Relaxed structures from a DFT study of the gas-phase reaction HfCpCl3 + Si(NH2)4 → Hf(NH2)Cl3 + Si(NH2)3(cyclo[CHCHCHCHCH]); second reactant: a molecular model of an amino group, surface modeled: silicon nitride

They can include metastable forms and fragments. Learned potentials proposed many of the starting structures.

The reactants' complex (5 C, 3 Cl, 13 H, 1 Hf, 4 N and 1 Si atoms, singlet), relaxed in ωB97X-D3(BJ):
27
pbc="F F F"
Hf 1.374 -0.101 -0.285
C 0.089 -1.094 -2.206
H -0.279 -2.112 -2.086
C -0.582 0.099 -1.837
H -1.569 0.167 -1.377
C 0.273 1.187 -2.144
H 0.074 2.244 -1.964
C 1.46 0.666 -2.714
H 2.327 1.247 -3.021
C 1.347 -0.739 -2.752
H 2.11 -1.435 -3.094
Cl 1.891 -0.212 2.229
Cl 2.973 1.71 -0.23
Cl 2.664 -2.144 -0.335
N -0.967 -0.01 3.399
H -1.818 0.024 3.933
H -0.122 -0.094 3.94
Si -0.978 0.031 1.714
N -0.111 1.348 0.916
H 0.521 1.879 1.505
H -0.681 1.974 0.361
N -0.327 -1.36 0.841
H 0.211 -2.016 1.396
H -0.985 -1.857 0.254
N -2.586 0.174 1.108
H -3.215 -0.611 1.193
H -3.093 1.035 1.255

An intermediate (5 C, 3 Cl, 13 H, 1 Hf, 4 N and 1 Si atoms, singlet), relaxed in ωB97X-D3(BJ):
27
pbc="F F F"
Hf 1.056 -0.349 1.981
C -1.526 -1.527 -0.863
H -1.479 -2.001 -1.846
C -1.639 -2.166 0.333
H -1.683 -3.244 0.5
C -1.666 -1.164 1.396
H -1.803 -1.373 2.459
C -1.585 0.082 0.826
H -1.681 1.038 1.341
C -1.411 -0.068 -0.642
H -2.088 0.555 -1.242
Cl 0.955 -2.619 2.678
Cl -0.021 0.883 3.711
Cl 3.359 0.015 2.331
N 1.276 0.531 -2.366
H 1.178 1.161 -3.145
H 1.797 -0.299 -2.594
Si 0.335 0.756 -0.943
N -0.412 2.335 -1.341
H 0.213 3.125 -1.453
H -1.085 2.361 -2.096
N 1.193 -0.868 -0.155
H 0.798 -1.76 -0.431
H 2.183 -0.893 -0.39
N 1.069 1.472 0.599
H 2.057 1.682 0.473
H 0.613 2.334 0.878
